Relaxed structures from a DFT study of an adlayer of CHC on Rh(211)

They can include metastable forms and reference structures, such as a clean host or a free molecule. Learned potentials proposed many of the starting structures, and made any amorphous part.

A slab (C10H5Rh72), relaxed in rev-vdW-DF2 with the first 36 atoms held:
87
Lattice="10.4379 0 0 -2.0876 10.227 0 0 0 27.5" pbc="T T F"
Rh 9.394 0.852 6
Rh 7.307 2.557 6
Rh 5.219 4.261 6
Rh 3.131 5.966 6
Rh 1.044 7.67 6
Rh -1.044 9.375 6
Rh 3.479 0 6.778
Rh 1.392 1.704 6.778
Rh -0.696 3.409 6.778
Rh 7.654 5.114 6.778
Rh 5.567 6.818 6.778
Rh 3.479 8.523 6.778
Rh 5.915 0.852 7.556
Rh 3.827 2.557 7.556
Rh 1.74 4.261 7.556
Rh -0.348 5.966 7.556
Rh 8.002 7.67 7.556
Rh 5.915 9.375 7.556
Rh 0 0 8.334
Rh 8.35 1.704 8.334
Rh 6.263 3.409 8.334
Rh 4.175 5.114 8.334
Rh 2.088 6.818 8.334
Rh 0 8.523 8.334
Rh 2.436 0.852 9.112
Rh 0.348 2.557 9.112
Rh 8.698 4.261 9.112
Rh 6.611 5.966 9.112
Rh 4.523 7.67 9.112
Rh 2.436 9.375 9.112
Rh 6.959 0 9.89
Rh 4.871 1.704 9.89
Rh 2.783 3.409 9.89
Rh 0.696 5.114 9.89
Rh -1.392 6.818 9.89
Rh 6.959 8.523 9.89
Rh 9.394 0.845 10.603
Rh 7.291 2.538 10.604
Rh 5.212 4.26 10.602
Rh 3.126 5.972 10.601
Rh 1.036 7.66 10.589
Rh -1.035 9.37 10.601
Rh 1.384 1.696 11.435
Rh 9.728 3.394 11.435
Rh 7.643 5.097 11.434
Rh 5.56 6.809 11.435
Rh 3.474 8.515 11.428
Rh 1.384 10.22 11.427
Rh 5.905 0.84 12.19
Rh 3.799 2.551 12.203
Rh 1.728 4.251 12.176
Rh -0.345 5.97 12.179
Rh 7.994 7.657 12.176
Rh 5.914 9.346 12.203
Rh 8.352 1.686 13.007
Rh 6.244 3.407 13.007
Rh 4.151 5.134 13.024
Rh 2.054 6.843 12.982
Rh 0.03 8.495 12.982
Rh -2.064 10.208 13.023
Rh 2.467 9.413 13.73
Rh 2.455 0.784 13.868
Rh 0.342 2.521 13.888
Rh 8.669 4.226 13.889
Rh 6.577 5.954 13.888
Rh 4.452 7.675 13.868
C 9.598 1.052 14.497
C 7.478 2.767 14.493
C 5.374 4.501 14.497
Rh 0.671 5.055 14.455
C 3.195 6.274 14.509
Rh 8.994 6.782 14.455
C -0.752 9.5 14.51
Rh 7.014 0.037 14.618
Rh 4.896 1.768 14.619
Rh 2.794 3.479 14.617
Rh 7.029 8.547 14.617
C 8.914 0.207 15.42
C 6.794 1.929 15.417
C 4.683 3.662 15.419
C 2.464 5.434 15.378
C -1.431 8.617 15.378
H 9.029 0.333 16.509
H 6.908 2.066 16.506
H 4.782 3.799 16.51
H 2.463 5.577 16.472
H -1.293 8.645 16.472

A slab (C10H5Rh72), relaxed in rev-vdW-DF2 with the first 36 atoms held:
87
Lattice="10.4379 0 0 -2.0876 10.227 0 0 0 27.5" pbc="T T F"
Rh 9.394 0.852 6
Rh 7.307 2.557 6
Rh 5.219 4.261 6
Rh 3.131 5.966 6
Rh 1.044 7.67 6
Rh -1.044 9.375 6
Rh 3.479 0 6.778
Rh 1.392 1.704 6.778
Rh -0.696 3.409 6.778
Rh 7.654 5.114 6.778
Rh 5.567 6.818 6.778
Rh 3.479 8.523 6.778
Rh 5.915 0.852 7.556
Rh 3.827 2.557 7.556
Rh 1.74 4.261 7.556
Rh -0.348 5.966 7.556
Rh 8.002 7.67 7.556
Rh 5.915 9.375 7.556
Rh 0 0 8.334
Rh 8.35 1.704 8.334
Rh 6.263 3.409 8.334
Rh 4.175 5.114 8.334
Rh 2.088 6.818 8.334
Rh 0 8.523 8.334
Rh 2.436 0.852 9.112
Rh 0.348 2.557 9.112
Rh 8.698 4.261 9.112
Rh 6.611 5.966 9.112
Rh 4.523 7.67 9.112
Rh 2.436 9.375 9.112
Rh 6.959 0 9.89
Rh 4.871 1.704 9.89
Rh 2.783 3.409 9.89
Rh 0.696 5.114 9.89
Rh -1.392 6.818 9.89
Rh 6.959 8.523 9.89
Rh 9.386 0.842 10.639
Rh 7.298 2.548 10.612
Rh 5.211 4.254 10.63
Rh 3.123 5.955 10.599
Rh 1.039 7.661 10.63
Rh -1.05 9.365 10.612
Rh 1.388 1.693 11.411
Rh 9.732 3.403 11.411
Rh 7.635 5.109 11.436
Rh 5.559 6.81 11.436
Rh 3.473 8.514 11.436
Rh 1.391 10.207 11.437
Rh 5.931 0.858 12.189
Rh 3.834 2.54 12.197
Rh 1.742 4.265 12.185
Rh -0.366 5.969 12.197
Rh 8.005 7.687 12.189
Rh 5.914 9.374 12.228
Rh 8.333 1.73 13.011
Rh 6.284 3.39 13.017
Rh 4.145 5.131 12.993
Rh 2.112 6.792 12.992
Rh -0.023 8.539 13.018
Rh -2.058 10.215 13.011
Rh 2.434 0.88 13.727
Rh 8.726 4.265 13.727
Rh 4.539 7.69 13.723
Rh 0.325 2.529 13.83
Rh 6.527 5.871 13.968
Rh 2.36 9.273 13.968
C 9.589 1.09 14.497
Rh 2.763 3.381 14.48
C 5.306 4.416 14.495
Rh 0.673 5.089 14.481
C 1.181 7.785 14.495
Rh 7.038 0.052 14.622
Rh 4.877 1.772 14.61
Rh -1.327 6.838 14.609
Rh 6.993 8.611 14.622
C 4.582 3.67 15.43
C 0.591 6.928 15.43
C 8.937 0.291 15.45
C 7.23 6.732 15.519
C 3.061 10.136 15.518
C 5.853 0.792 16.237
C 7.957 7.597 16.237
H 9.058 0.44 16.531
H 4.621 3.846 16.514
H 0.754 7.003 16.514
H 6.083 1.087 17.256
H 8.201 7.881 17.256

A slab (C12H6Rh72), relaxed in rev-vdW-DF2 with the first 36 atoms held:
90
Lattice="10.4379 0 0 -2.0876 10.227 0 0 0 27.5" pbc="T T F"
Rh 9.394 0.852 6
Rh 7.307 2.557 6
Rh 5.219 4.261 6
Rh 3.131 5.966 6
Rh 1.044 7.67 6
Rh -1.044 9.375 6
Rh 3.479 0 6.778
Rh 1.392 1.704 6.778
Rh -0.696 3.409 6.778
Rh 7.654 5.114 6.778
Rh 5.567 6.818 6.778
Rh 3.479 8.523 6.778
Rh 5.915 0.852 7.556
Rh 3.827 2.557 7.556
Rh 1.74 4.261 7.556
Rh -0.348 5.966 7.556
Rh 8.002 7.67 7.556
Rh 5.915 9.375 7.556
Rh 0 0 8.334
Rh 8.35 1.704 8.334
Rh 6.263 3.409 8.334
Rh 4.175 5.114 8.334
Rh 2.088 6.818 8.334
Rh 0 8.523 8.334
Rh 2.436 0.852 9.112
Rh 0.348 2.557 9.112
Rh 8.698 4.261 9.112
Rh 6.611 5.966 9.112
Rh 4.523 7.67 9.112
Rh 2.436 9.375 9.112
Rh 6.959 0 9.89
Rh 4.871 1.704 9.89
Rh 2.783 3.409 9.89
Rh 0.696 5.114 9.89
Rh -1.392 6.818 9.89
Rh 6.959 8.523 9.89
Rh 9.394 0.849 10.61
Rh 7.302 2.547 10.608
Rh 5.226 4.258 10.614
Rh 3.131 5.962 10.61
Rh 1.039 7.66 10.608
Rh -1.036 9.371 10.614
Rh 1.385 1.7 11.45
Rh 9.741 3.396 11.43
Rh 7.652 5.103 11.437
Rh 5.561 6.814 11.45
Rh 3.478 8.509 11.43
Rh 1.389 10.217 11.437
Rh 5.934 0.865 12.157
Rh 3.821 2.539 12.212
Rh 1.736 4.227 12.194
Rh -0.329 5.978 12.157
Rh 7.996 7.653 12.212
Rh 5.911 9.341 12.194
Rh 0.02 0.008 13.047
Rh 8.333 1.67 12.978
Rh 6.272 3.366 12.99
Rh 4.195 5.121 13.047
Rh 2.071 6.783 12.978
Rh 0.01 8.479 12.99
Rh 8.673 4.235 13.734
Rh 2.41 9.348 13.734
Rh 2.429 0.818 13.864
Rh 6.604 5.932 13.864
Rh 0.272 2.549 14.024
Rh 4.447 7.663 14.024
C 9.504 1.065 14.507
C 5.494 4.412 14.506
C 3.241 6.179 14.507
C -0.769 9.526 14.506
Rh 7.071 0.003 14.566
Rh 4.852 1.706 14.571
Rh 0.808 5.117 14.566
Rh 9.027 6.82 14.571
Rh 2.881 3.444 14.652
Rh 7.056 8.558 14.652
C 5.275 0.032 15.447
C 4.823 3.579 15.432
C -0.988 5.145 15.447
C -1.44 8.692 15.432
C 8.878 0.238 15.462
C 2.615 5.352 15.462
C -0.733 3.785 15.572
C 3.442 8.899 15.573
H 9.531 3.166 16.458
H 4.946 3.68 16.521
H 3.268 8.28 16.458
H -1.317 8.793 16.521
H 8.973 0.365 16.551
H 2.711 5.478 16.551

A slab (C12H6Rh72), relaxed in rev-vdW-DF2 with the first 36 atoms held:
90
Lattice="10.4379 0 0 -2.0876 10.227 0 0 0 27.5" pbc="T T F"
Rh 9.394 0.852 6
Rh 7.307 2.557 6
Rh 5.219 4.261 6
Rh 3.131 5.966 6
Rh 1.044 7.67 6
Rh -1.044 9.375 6
Rh 3.479 0 6.778
Rh 1.392 1.704 6.778
Rh -0.696 3.409 6.778
Rh 7.654 5.114 6.778
Rh 5.567 6.818 6.778
Rh 3.479 8.523 6.778
Rh 5.915 0.852 7.556
Rh 3.827 2.557 7.556
Rh 1.74 4.261 7.556
Rh -0.348 5.966 7.556
Rh 8.002 7.67 7.556
Rh 5.915 9.375 7.556
Rh 0 0 8.334
Rh 8.35 1.704 8.334
Rh 6.263 3.409 8.334
Rh 4.175 5.114 8.334
Rh 2.088 6.818 8.334
Rh 0 8.523 8.334
Rh 2.436 0.852 9.112
Rh 0.348 2.557 9.112
Rh 8.698 4.261 9.112
Rh 6.611 5.966 9.112
Rh 4.523 7.67 9.112
Rh 2.436 9.375 9.112
Rh 6.959 0 9.89
Rh 4.871 1.704 9.89
Rh 2.783 3.409 9.89
Rh 0.696 5.114 9.89
Rh -1.392 6.818 9.89
Rh 6.959 8.523 9.89
Rh 9.389 0.847 10.623
Rh 7.299 2.546 10.598
Rh 5.225 4.266 10.617
Rh 3.136 5.975 10.615
Rh 1.033 7.651 10.609
Rh -1.042 9.369 10.62
Rh 1.401 1.709 11.411
Rh 9.738 3.402 11.413
Rh 7.631 5.107 11.445
Rh 3.467 8.501 11.448
Rh 1.384 10.219 11.419
Rh 5.548 6.819 11.454
Rh 5.943 0.856 12.159
Rh 3.831 2.544 12.2
Rh 1.755 4.25 12.176
Rh -0.364 5.979 12.202
Rh 7.981 7.674 12.197
Rh 5.902 9.34 12.227
Rh 0.009 0.018 13.039
Rh 8.333 1.712 12.981
Rh 6.271 3.357 12.972
Rh 2.064 6.79 12.984
Rh 0.005 8.481 12.976
Rh 4.178 5.148 13.083
Rh 8.736 4.256 13.725
Rh 2.42 9.375 13.691
Rh 2.434 0.84 13.82
Rh 0.326 2.57 13.825
Rh 6.643 5.829 13.964
Rh 4.355 7.668 14.362
C 9.55 1.192 14.503
C 5.43 4.324 14.487
Rh 0.679 5.052 14.467
C -0.704 9.565 14.492
Rh 7.114 0.062 14.603
Rh 4.839 1.7 14.573
Rh 2.813 3.425 14.631
C 3.129 6.135 14.567
Rh 9.033 6.808 14.561
Rh 7.232 8.721 14.865
C 5.341 0.009 15.443
C 5.931 7.239 15.374
C 8.914 0.426 15.502
C 4.748 3.552 15.45
C 2.429 5.31 15.466
C -1.214 8.698 15.462
C 3.104 8.859 15.603
C 7.117 6.759 15.853
H 2.587 8.338 16.416
H 4.861 3.696 16.535
H -0.934 8.725 16.524
H 8.939 0.667 16.574
H 2.463 5.44 16.558
H 7.406 6.379 16.835

A slab (C12H6Rh72), relaxed in rev-vdW-DF2 with the first 36 atoms held:
90
Lattice="10.4379 0 0 -2.0876 10.227 0 0 0 27.5" pbc="T T F"
Rh 9.394 0.852 6
Rh 7.307 2.557 6
Rh 5.219 4.261 6
Rh 3.131 5.966 6
Rh 1.044 7.67 6
Rh -1.044 9.375 6
Rh 3.479 0 6.778
Rh 1.392 1.704 6.778
Rh -0.696 3.409 6.778
Rh 7.654 5.114 6.778
Rh 5.567 6.818 6.778
Rh 3.479 8.523 6.778
Rh 5.915 0.852 7.556
Rh 3.827 2.557 7.556
Rh 1.74 4.261 7.556
Rh -0.348 5.966 7.556
Rh 8.002 7.67 7.556
Rh 5.915 9.375 7.556
Rh 0 0 8.334
Rh 8.35 1.704 8.334
Rh 6.263 3.409 8.334
Rh 4.175 5.114 8.334
Rh 2.088 6.818 8.334
Rh 0 8.523 8.334
Rh 2.436 0.852 9.112
Rh 0.348 2.557 9.112
Rh 8.698 4.261 9.112
Rh 6.611 5.966 9.112
Rh 4.523 7.67 9.112
Rh 2.436 9.375 9.112
Rh 6.959 0 9.89
Rh 4.871 1.704 9.89
Rh 2.783 3.409 9.89
Rh 0.696 5.114 9.89
Rh -1.392 6.818 9.89
Rh 6.959 8.523 9.89
Rh 9.398 0.858 10.625
Rh 7.303 2.543 10.602
Rh 5.215 4.243 10.613
Rh 3.127 5.96 10.602
Rh 1.027 7.663 10.613
Rh -1.056 9.369 10.602
Rh 1.396 1.699 11.419
Rh 9.735 3.412 11.419
Rh 7.637 5.107 11.444
Rh 5.56 6.81 11.442
Rh 3.473 8.514 11.442
Rh 1.389 10.209 11.444
Rh 5.942 0.842 12.184
Rh 3.834 2.539 12.211
Rh 1.729 4.249 12.199
Rh -0.367 5.968 12.211
Rh 7.987 7.695 12.184
Rh 5.912 9.371 12.223
Rh 0.028 0.002 13.012
Rh 8.347 1.732 13.012
Rh 6.292 3.362 12.98
Rh 4.177 5.096 13.014
Rh 2.07 6.817 13.014
Rh -0.052 8.542 12.98
Rh 2.431 0.901 13.729
Rh 8.747 4.267 13.729
Rh 0.334 2.539 13.826
Rh 4.497 7.638 13.869
Rh 6.579 5.854 13.963
Rh 2.332 9.321 13.963
C 9.596 1.099 14.498
C 5.44 4.346 14.491
C 3.303 6.176 14.485
C 1.083 7.904 14.491
Rh 7.035 0.035 14.615
Rh 4.889 1.742 14.6
Rh 2.833 3.457 14.627
Rh 0.733 5.172 14.627
Rh -1.359 6.843 14.599
Rh 6.978 8.604 14.615
C 8.935 0.289 15.44
C 2.624 5.344 15.425
C 4.749 3.59 15.455
C 7.209 6.73 15.536
C 0.48 7.076 15.455
C 3.064 10.114 15.536
C 5.869 0.762 16.245
C 7.924 7.607 16.245
H 9.051 0.432 16.522
H 4.875 3.751 16.534
H 2.744 5.491 16.511
H 0.613 7.232 16.534
H 6.098 1.073 17.26
H 8.183 7.893 17.26

A slab (C12H6Rh72), relaxed in rev-vdW-DF2 with the first 36 atoms held:
90
Lattice="10.4379 0 0 -2.0876 10.227 0 0 0 27.5" pbc="T T F"
Rh 9.394 0.852 6
Rh 7.307 2.557 6
Rh 5.219 4.261 6
Rh 3.131 5.966 6
Rh 1.044 7.67 6
Rh -1.044 9.375 6
Rh 3.479 0 6.778
Rh 1.392 1.704 6.778
Rh -0.696 3.409 6.778
Rh 7.654 5.114 6.778
Rh 5.567 6.818 6.778
Rh 3.479 8.523 6.778
Rh 5.915 0.852 7.556
Rh 3.827 2.557 7.556
Rh 1.74 4.261 7.556
Rh -0.348 5.966 7.556
Rh 8.002 7.67 7.556
Rh 5.915 9.375 7.556
Rh 0 0 8.334
Rh 8.35 1.704 8.334
Rh 6.263 3.409 8.334
Rh 4.175 5.114 8.334
Rh 2.088 6.818 8.334
Rh 0 8.523 8.334
Rh 2.436 0.852 9.112
Rh 0.348 2.557 9.112
Rh 8.698 4.261 9.112
Rh 6.611 5.966 9.112
Rh 4.523 7.67 9.112
Rh 2.436 9.375 9.112
Rh 6.959 0 9.89
Rh 4.871 1.704 9.89
Rh 2.783 3.409 9.89
Rh 0.696 5.114 9.89
Rh -1.392 6.818 9.89
Rh 6.959 8.523 9.89
Rh 9.401 0.847 10.615
Rh 7.302 2.544 10.608
Rh 5.225 4.254 10.613
Rh 3.129 5.966 10.61
Rh 1.024 7.673 10.639
Rh -1.035 9.369 10.614
Rh 1.388 1.698 11.441
Rh -0.693 3.396 11.422
Rh 7.653 5.1 11.438
Rh 5.558 6.806 11.449
Rh 3.476 8.509 11.425
Rh 1.383 10.214 11.442
Rh 5.937 0.86 12.159
Rh 3.821 2.531 12.217
Rh 1.742 4.228 12.191
Rh -0.329 5.967 12.158
Rh 8 7.657 12.18
Rh 5.9 9.335 12.191
Rh 0.018 0.012 13.007
Rh 8.335 1.666 12.978
Rh 6.266 3.367 12.981
Rh 2.073 6.777 12.98
Rh 4.193 5.124 13.052
Rh 0.015 8.5 13.073
Rh 8.662 4.204 13.72
Rh 2.435 9.363 13.725
Rh 2.415 0.852 13.843
Rh 6.601 5.927 13.867
Rh 0.288 2.531 14.001
Rh 4.454 7.655 14.034
C 9.533 1.042 14.495
C 5.494 4.413 14.504
C 3.231 6.18 14.516
Rh 7.091 0.001 14.576
Rh 4.873 1.714 14.572
Rh 0.812 5.096 14.562
Rh 9.009 6.758 14.553
Rh 7.062 8.556 14.581
Rh 2.897 3.443 14.662
C -1.361 8.794 14.696
C -0.194 9.496 14.998
C 4.834 3.583 15.44
C -1.015 5.063 15.415
C 5.299 0.048 15.457
C 8.924 0.211 15.45
C 2.61 5.349 15.472
C -0.644 3.739 15.583
C 3.462 8.913 15.577
H 0.423 9.278 15.881
H 9.047 0.301 16.539
H 9.668 3.132 16.486
H 4.965 3.689 16.527
H 3.286 8.289 16.459
H 2.7 5.477 16.561

A slab (C14H7Rh72), relaxed in rev-vdW-DF2 with the first 36 atoms held:
93
Lattice="10.4379 0 0 -2.0876 10.227 0 0 0 27.5" pbc="T T F"
Rh 9.394 0.852 6
Rh 7.307 2.557 6
Rh 5.219 4.261 6
Rh 3.131 5.966 6
Rh 1.044 7.67 6
Rh -1.044 9.375 6
Rh 3.479 0 6.778
Rh 1.392 1.704 6.778
Rh -0.696 3.409 6.778
Rh 7.654 5.114 6.778
Rh 5.567 6.818 6.778
Rh 3.479 8.523 6.778
Rh 5.915 0.852 7.556
Rh 3.827 2.557 7.556
Rh 1.74 4.261 7.556
Rh -0.348 5.966 7.556
Rh 8.002 7.67 7.556
Rh 5.915 9.375 7.556
Rh 0 0 8.334
Rh 8.35 1.704 8.334
Rh 6.263 3.409 8.334
Rh 4.175 5.114 8.334
Rh 2.088 6.818 8.334
Rh 0 8.523 8.334
Rh 2.436 0.852 9.112
Rh 0.348 2.557 9.112
Rh 8.698 4.261 9.112
Rh 6.611 5.966 9.112
Rh 4.523 7.67 9.112
Rh 2.436 9.375 9.112
Rh 6.959 0 9.89
Rh 4.871 1.704 9.89
Rh 2.783 3.409 9.89
Rh 0.696 5.114 9.89
Rh -1.392 6.818 9.89
Rh 6.959 8.523 9.89
Rh 9.394 0.846 10.623
Rh 7.306 2.549 10.6
Rh 5.229 4.263 10.613
Rh 3.135 5.972 10.615
Rh 1.042 7.662 10.616
Rh -1.043 9.368 10.632
Rh 1.394 1.721 11.44
Rh 9.739 3.402 11.43
Rh 5.556 6.818 11.446
Rh 3.48 8.508 11.446
Rh 1.379 10.224 11.423
Rh 7.634 5.114 11.45
Rh 5.943 0.853 12.154
Rh 3.831 2.541 12.198
Rh 1.737 4.237 12.187
Rh -0.347 5.988 12.172
Rh 7.992 7.666 12.219
Rh 5.909 9.338 12.226
Rh 0.023 0.033 13.047
Rh 8.337 1.682 12.973
Rh 6.269 3.349 12.959
Rh 2.078 6.8 12.972
Rh -0.006 8.469 13
Rh 4.187 5.134 13.063
Rh 8.698 4.239 13.707
Rh 2.409 9.379 13.689
Rh 2.436 0.864 13.828
Rh 6.624 5.855 13.956
Rh 0.277 2.581 14.059
Rh 4.374 7.697 14.297
C 9.521 1.104 14.516
C 5.455 4.329 14.473
Rh 0.835 5.136 14.548
C 3.201 6.147 14.543
C -0.698 9.572 14.503
Rh 7.097 0.066 14.6
Rh 4.851 1.695 14.575
Rh 2.869 3.426 14.655
Rh 9.014 6.792 14.745
Rh 7.237 8.722 14.853
C 5.929 7.262 15.336
C 5.33 0.005 15.45
C 8.872 0.385 15.538
C 4.804 3.547 15.45
C 9.509 3.672 15.547
C -0.856 5.051 15.476
C 2.605 5.304 15.498
C -1.231 8.758 15.509
C 3.111 8.853 15.584
C 7.071 6.772 15.905
H 9.137 3.043 16.362
H 2.621 8.302 16.394
H 4.94 3.687 16.532
H 8.907 0.63 16.608
H 2.694 5.438 16.585
H -0.985 8.86 16.574
H 7.243 6.386 16.912

A slab (C14H7Rh72), relaxed in rev-vdW-DF2 with the first 36 atoms held:
93
Lattice="10.4379 0 0 -2.0876 10.227 0 0 0 27.5" pbc="T T F"
Rh 9.394 0.852 6
Rh 7.307 2.557 6
Rh 5.219 4.261 6
Rh 3.131 5.966 6
Rh 1.044 7.67 6
Rh -1.044 9.375 6
Rh 3.479 0 6.778
Rh 1.392 1.704 6.778
Rh -0.696 3.409 6.778
Rh 7.654 5.114 6.778
Rh 5.567 6.818 6.778
Rh 3.479 8.523 6.778
Rh 5.915 0.852 7.556
Rh 3.827 2.557 7.556
Rh 1.74 4.261 7.556
Rh -0.348 5.966 7.556
Rh 8.002 7.67 7.556
Rh 5.915 9.375 7.556
Rh 0 0 8.334
Rh 8.35 1.704 8.334
Rh 6.263 3.409 8.334
Rh 4.175 5.114 8.334
Rh 2.088 6.818 8.334
Rh 0 8.523 8.334
Rh 2.436 0.852 9.112
Rh 0.348 2.557 9.112
Rh 8.698 4.261 9.112
Rh 6.611 5.966 9.112
Rh 4.523 7.67 9.112
Rh 2.436 9.375 9.112
Rh 6.959 0 9.89
Rh 4.871 1.704 9.89
Rh 2.783 3.409 9.89
Rh 0.696 5.114 9.89
Rh -1.392 6.818 9.89
Rh 6.959 8.523 9.89
Rh 9.406 0.863 10.625
Rh 7.31 2.549 10.604
Rh 5.219 4.243 10.616
Rh 3.123 5.955 10.615
Rh 1.034 7.665 10.623
Rh -1.052 9.369 10.601
Rh 9.734 3.418 11.428
Rh 5.562 6.814 11.437
Rh 3.49 8.526 11.435
Rh 1.394 10.213 11.443
Rh 1.39 1.709 11.451
Rh 7.643 5.106 11.457
Rh 5.947 0.846 12.184
Rh 3.832 2.541 12.221
Rh 1.734 4.25 12.193
Rh -0.361 5.967 12.212
Rh 7.997 7.687 12.183
Rh 5.924 9.374 12.224
Rh 8.357 1.708 13.009
Rh 6.285 3.36 12.966
Rh 4.178 5.092 13.019
Rh 2.071 6.808 13.017
Rh -0.037 8.534 12.978
Rh -2.036 10.224 13.002
Rh 2.474 0.883 13.732
Rh 8.679 4.282 13.777
Rh 4.503 7.646 13.851
Rh 0.397 2.503 13.994
Rh 6.584 5.876 13.953
Rh 2.34 9.31 13.963
C 9.588 1.014 14.47
C 5.471 4.354 14.486
C 3.322 6.188 14.492
C 1.093 7.885 14.497
Rh 7.03 0.021 14.616
Rh 4.911 1.736 14.607
Rh -1.348 6.891 14.616
Rh 6.983 8.602 14.617
Rh 2.894 3.471 14.691
Rh 0.813 5.199 14.767
C -0.731 3.826 15.307
C 8.913 0.274 15.45
C 4.82 3.587 15.465
C 2.733 5.373 15.492
C 7.193 6.746 15.539
C 0.477 7.129 15.509
C 3.066 10.099 15.539
C 0.374 3.447 15.954
C 5.869 0.75 16.249
C 7.925 7.602 16.259
H 9.034 0.447 16.527
H 4.985 3.742 16.54
H 2.931 5.511 16.565
H 0.58 7.36 16.577
H 0.692 3.098 16.932
H 6.102 1.055 17.265
H 8.158 7.888 17.28

A slab (C14H7Rh72), relaxed in rev-vdW-DF2 with the first 36 atoms held:
93
Lattice="10.4379 0 0 -2.0876 10.227 0 0 0 27.5" pbc="T T F"
Rh 9.394 0.852 6
Rh 7.307 2.557 6
Rh 5.219 4.261 6
Rh 3.131 5.966 6
Rh 1.044 7.67 6
Rh -1.044 9.375 6
Rh 3.479 0 6.778
Rh 1.392 1.704 6.778
Rh -0.696 3.409 6.778
Rh 7.654 5.114 6.778
Rh 5.567 6.818 6.778
Rh 3.479 8.523 6.778
Rh 5.915 0.852 7.556
Rh 3.827 2.557 7.556
Rh 1.74 4.261 7.556
Rh -0.348 5.966 7.556
Rh 8.002 7.67 7.556
Rh 5.915 9.375 7.556
Rh 0 0 8.334
Rh 8.35 1.704 8.334
Rh 6.263 3.409 8.334
Rh 4.175 5.114 8.334
Rh 2.088 6.818 8.334
Rh 0 8.523 8.334
Rh 2.436 0.852 9.112
Rh 0.348 2.557 9.112
Rh 8.698 4.261 9.112
Rh 6.611 5.966 9.112
Rh 4.523 7.67 9.112
Rh 2.436 9.375 9.112
Rh 6.959 0 9.89
Rh 4.871 1.704 9.89
Rh 2.783 3.409 9.89
Rh 0.696 5.114 9.89
Rh -1.392 6.818 9.89
Rh 6.959 8.523 9.89
Rh 9.394 0.846 10.623
Rh 7.306 2.548 10.6
Rh 5.229 4.263 10.613
Rh 3.135 5.972 10.614
Rh 1.042 7.662 10.616
Rh -1.043 9.368 10.632
Rh 1.394 1.721 11.439
Rh 9.739 3.402 11.43
Rh 7.634 5.114 11.45
Rh 5.556 6.818 11.446
Rh 3.48 8.508 11.446
Rh 1.379 10.224 11.423
Rh 5.943 0.853 12.155
Rh 3.83 2.541 12.198
Rh 1.737 4.237 12.188
Rh -0.347 5.987 12.172
Rh 7.992 7.666 12.219
Rh 5.91 9.338 12.226
Rh 0.023 0.033 13.047
Rh 8.337 1.681 12.973
Rh 6.268 3.348 12.958
Rh 2.079 6.801 12.971
Rh -0.006 8.468 13
Rh 4.187 5.134 13.063
Rh 8.698 4.238 13.706
Rh 2.409 9.379 13.69
Rh 2.436 0.864 13.828
Rh 6.624 5.855 13.956
Rh 0.276 2.581 14.062
Rh 4.375 7.697 14.297
C 9.521 1.103 14.517
C 5.455 4.329 14.472
Rh 0.836 5.136 14.546
C 3.201 6.147 14.543
C -0.697 9.572 14.502
Rh 7.098 0.066 14.601
Rh 4.851 1.695 14.575
Rh 2.869 3.427 14.655
Rh 9.014 6.791 14.747
Rh 7.237 8.721 14.854
C 5.929 7.262 15.336
C 5.331 0.006 15.451
C 8.873 0.385 15.539
C 4.805 3.547 15.45
C 9.505 3.667 15.546
C -0.855 5.046 15.474
C 2.604 5.304 15.498
C -1.23 8.758 15.508
C 3.112 8.853 15.584
C 7.072 6.772 15.906
H 9.126 3.041 16.36
H 2.622 8.303 16.394
H 4.942 3.688 16.532
H 8.907 0.632 16.609
H 2.692 5.439 16.586
H -0.985 8.862 16.573
H 7.243 6.387 16.913

A slab (C14H7Rh72), relaxed in rev-vdW-DF2 with the first 36 atoms held:
93
Lattice="10.4379 0 0 -2.0876 10.227 0 0 0 27.5" pbc="T T F"
Rh 9.394 0.852 6
Rh 7.307 2.557 6
Rh 5.219 4.261 6
Rh 3.131 5.966 6
Rh 1.044 7.67 6
Rh -1.044 9.375 6
Rh 3.479 0 6.778
Rh 1.392 1.704 6.778
Rh -0.696 3.409 6.778
Rh 7.654 5.114 6.778
Rh 5.567 6.818 6.778
Rh 3.479 8.523 6.778
Rh 5.915 0.852 7.556
Rh 3.827 2.557 7.556
Rh 1.74 4.261 7.556
Rh -0.348 5.966 7.556
Rh 8.002 7.67 7.556
Rh 5.915 9.375 7.556
Rh 0 0 8.334
Rh 8.35 1.704 8.334
Rh 6.263 3.409 8.334
Rh 4.175 5.114 8.334
Rh 2.088 6.818 8.334
Rh 0 8.523 8.334
Rh 2.436 0.852 9.112
Rh 0.348 2.557 9.112
Rh 8.698 4.261 9.112
Rh 6.611 5.966 9.112
Rh 4.523 7.67 9.112
Rh 2.436 9.375 9.112
Rh 6.959 0 9.89
Rh 4.871 1.704 9.89
Rh 2.783 3.409 9.89
Rh 0.696 5.114 9.89
Rh -1.392 6.818 9.89
Rh 6.959 8.523 9.89
Rh 9.394 0.847 10.625
Rh 7.304 2.55 10.599
Rh 5.224 4.264 10.613
Rh 3.132 5.973 10.614
Rh 1.037 7.662 10.623
Rh -1.043 9.369 10.637
Rh 1.392 1.719 11.442
Rh -0.691 3.4 11.414
Rh 7.632 5.13 11.436
Rh 5.548 6.821 11.449
Rh 3.486 8.521 11.432
Rh 1.378 10.22 11.424
Rh 5.948 0.853 12.156
Rh 3.83 2.537 12.201
Rh 1.743 4.239 12.2
Rh -0.352 5.979 12.175
Rh 7.987 7.671 12.217
Rh 5.912 9.346 12.229
Rh 2.095 6.802 12.945
Rh 8.343 1.697 12.979
Rh 6.261 3.349 12.955
Rh -0.01 8.443 13.022
Rh 0.018 0.037 13.06
Rh 4.177 5.128 13.064
Rh 8.677 4.235 13.67
Rh 2.41 9.373 13.683
Rh 2.444 0.854 13.829
Rh 6.599 5.865 13.957
Rh 0.283 2.591 14.082
Rh 4.351 7.682 14.318
C 9.522 1.133 14.542
C 5.45 4.329 14.471
Rh 0.826 5.158 14.541
C -0.702 9.571 14.5
Rh 7.104 0.053 14.593
Rh 4.861 1.685 14.576
C 3.162 6.127 14.554
Rh 2.888 3.407 14.664
Rh 8.987 6.726 14.82
Rh 7.242 8.715 14.865
C 5.927 7.27 15.338
C -0.977 4.849 15.373
C 3.251 10.217 15.446
C 8.87 0.389 15.54
C 4.817 3.539 15.454
C 2.596 5.278 15.516
C -1.217 8.732 15.492
C 3.088 8.841 15.585
C -0.207 3.762 15.765
C 7.061 6.755 15.914
H 2.57 8.304 16.387
H 4.967 3.676 16.534
H 8.885 0.635 16.61
H 2.705 5.394 16.602
H -0.952 8.822 16.555
H 0.004 3.389 16.773
H 7.192 6.345 16.92
